Relaxed structures from a DFT study of a free-standing (111) film of 5 cation layers cut from cubic P-43m ZrO2; at -6% biaxial strain, bare

They can include metastable forms, forms that only their symmetry keeps from distorting, and reference structures, such as a clean host or a free molecule. Many lattices were held, and may come from another functional. Learned potentials proposed many of the starting structures, and made any amorphous part.

A bulk crystal (ZrO2), relaxed in r2SCAN+rVV10 with the lattice of the film's plane held:
{"group": "R3m", "cell": {"a": 6.785, "c": 9.966}, "sites": [["O", "3a", 0, 0, 0.2346], ["O", "3a", 0, 0, 0.7231], ["O", "9b", 0.1837, 0.3675, 0.5916], ["O", "9b", 0.1838, 0.3677, 0.096], ["Zr", "3a", 0, 0, 0.0279], ["Zr", "9b", 0.1701, 0.3402, 0.3172]]}

A film (40 O and 20 Zr atoms), relaxed in r2SCAN+rVV10:
60
Lattice="6.7848 0 0 3.3924 5.8758 0 0 0 29.8" pbc="T T F"
O 2.868 0.286 6.989
O 4.564 3.224 6.989
O 6.539 0.125 7.258
O 8.235 3.063 7.258
Zr 4.698 1.186 7.721
Zr 6.394 4.124 7.721
Zr 1.279 1.202 8.23
Zr 2.976 4.14 8.23
O 6.254 2.248 8.647
O 7.95 5.186 8.647
O 3.257 2.02 8.998
O 4.953 4.958 8.998
O 1.213 1.243 10.376
O 2.909 4.181 10.376
O 5.066 0.978 10.847
O 6.762 3.915 10.847
Zr 3.215 2.045 11.11
Zr 4.911 4.983 11.11
Zr 6.532 2.09 11.747
Zr 8.228 5.028 11.747
O 2.982 0.221 12.026
O 4.678 3.159 12.026
O 1.779 2.875 12.462
O 3.476 5.813 12.462
O 6.481 2.12 13.855
O 8.177 5.058 13.855
O 3.585 1.833 14.318
O 5.281 4.771 14.318
Zr 1.731 2.903 14.563
Zr 3.427 5.841 14.563
Zr 3.343 0.014 15.236
Zr 5.039 2.952 15.236
O 1.489 1.085 15.481
O 3.186 4.022 15.481
O 5.379 0.798 15.944
O 7.075 3.736 15.944
O 3.295 0.042 17.338
O 4.991 2.98 17.338
O 2.091 2.695 17.774
O 3.788 5.633 17.774
Zr 5.328 0.828 18.053
Zr 7.024 3.766 18.053
Zr 1.858 0.871 18.69
Zr 3.555 3.808 18.69
O 6.793 1.94 18.953
O 8.489 4.878 18.953
O 3.861 1.674 19.424
O 5.557 4.612 19.424
O 1.816 0.895 20.802
O 3.512 3.833 20.802
O 5.604 0.666 21.153
O 7.3 3.604 21.153
Zr 3.793 1.711 21.569
Zr 5.49 4.649 21.569
Zr 7.159 1.726 22.079
Zr 8.855 4.664 22.079
O 5.318 2.79 22.542
O 7.015 5.728 22.542
O 2.205 2.629 22.811
O 3.901 5.567 22.811

A film (40 O and 20 Zr atoms), relaxed in r2SCAN+rVV10 with its symmetry held:
60
Lattice="6.7848 0 0 3.3924 5.8758 0 0 0 28.9" pbc="T T F"
O 3.392 0.108 7.013
O 1.79 2.884 7.013
O 4.995 2.884 7.013
O 0 0 7.216
Zr 6.785 3.917 7.576
Zr 1.679 0.969 8.06
Zr 5.106 0.969 8.06
Zr 3.392 3.937 8.06
O 6.785 2.154 8.749
O 5.257 4.799 8.749
O 8.312 4.799 8.749
O 3.392 1.959 8.897
O 1.549 0.894 10.273
O 5.236 0.894 10.273
O 3.392 4.087 10.273
O 6.785 3.917 10.685
Zr 3.392 1.959 10.965
Zr 6.785 1.988 11.276
Zr 5.114 4.882 11.276
Zr 8.456 4.882 11.276
O 3.392 0.2 11.991
O 1.869 2.838 11.991
O 4.916 2.838 11.991
O 0 0 12.156
O 6.785 2.138 13.531
O 5.244 4.807 13.531
O 8.325 4.807 13.531
O 3.392 1.959 13.926
Zr 0 0 14.213
Zr 3.392 0.024 14.542
Zr 1.717 2.926 14.542
Zr 5.068 2.926 14.542
O 1.526 0.881 15.249
O 5.259 0.881 15.249
O 3.392 4.114 15.249
O 6.785 3.917 15.431
O 3.392 0.166 16.797
O 1.84 2.855 16.797
O 4.945 2.855 16.797
O 0 0 17.204
Zr 6.785 3.917 17.493
Zr 1.69 0.976 17.807
Zr 5.095 0.976 17.807
Zr 3.392 3.925 17.807
O 6.785 2.149 18.53
O 5.253 4.801 18.53
O 8.316 4.801 18.53
O 3.392 1.959 18.706
O 1.584 0.915 20.006
O 5.2 0.915 20.006
O 3.392 4.046 20.006
O 6.785 3.917 20.346
Zr 3.392 1.959 20.874
Zr 6.785 1.954 20.925
Zr 5.085 4.899 20.925
Zr 8.485 4.899 20.925
O 3.392 0.109 21.778
O 1.791 2.883 21.778
O 4.994 2.883 21.778
O 0 0 21.887

A film (40 O and 20 Zr atoms), relaxed in r2SCAN+rVV10:
60
Lattice="6.7848 0 0 3.3924 5.8758 0 0 0 29.8" pbc="T T F"
O 1.69 2.366 6.994
O 5.083 2.366 6.994
O 3.387 5.626 7.262
O 6.78 5.626 7.263
Zr 3.385 3.5 7.726
Zr 6.778 3.5 7.728
Zr 1.691 0.532 8.234
Zr 5.083 0.531 8.234
O 5.083 4.317 8.651
O 8.476 4.317 8.651
O 3.388 1.833 9.002
O 6.78 1.833 9.003
O 1.692 0.449 10.38
O 5.084 0.449 10.38
O 3.389 3.915 10.848
O 6.781 3.915 10.847
Zr 3.389 1.779 11.114
Zr 6.781 1.779 11.115
Zr 5.086 4.628 11.748
Zr 8.478 4.628 11.747
O 1.693 2.49 12.03
O 5.085 2.49 12.03
O 3.39 0.117 12.465
O 6.782 0.117 12.465
O 5.086 4.561 13.855
O 8.478 4.561 13.855
O 3.391 2.191 14.316
O 6.783 2.192 14.316
Zr 3.391 0.052 14.566
Zr 6.783 0.052 14.566
Zr 1.694 2.892 15.233
Zr 5.087 2.892 15.233
O 1.694 0.752 15.483
O 5.087 0.752 15.483
O 3.391 4.258 15.943
O 6.784 4.258 15.943
O 1.696 2.827 17.334
O 5.087 2.827 17.334
O 3.392 0.453 17.769
O 6.785 0.453 17.769
Zr 3.392 4.191 18.051
Zr 6.784 4.191 18.051
Zr 1.696 1.165 18.684
Zr 5.088 1.164 18.685
O 5.089 4.904 18.952
O 8.481 4.904 18.951
O 3.393 2.493 19.42
O 6.785 2.493 19.419
O 1.697 1.109 20.797
O 5.089 1.109 20.797
O 3.393 4.5 21.149
O 6.787 4.5 21.149
Zr 3.394 2.41 21.566
Zr 6.786 2.41 21.566
Zr 5.091 5.317 22.072
Zr 8.483 5.318 22.073
O 5.09 3.192 22.538
O 8.482 3.192 22.538
O 3.394 0.575 22.806
O 6.787 0.575 22.806
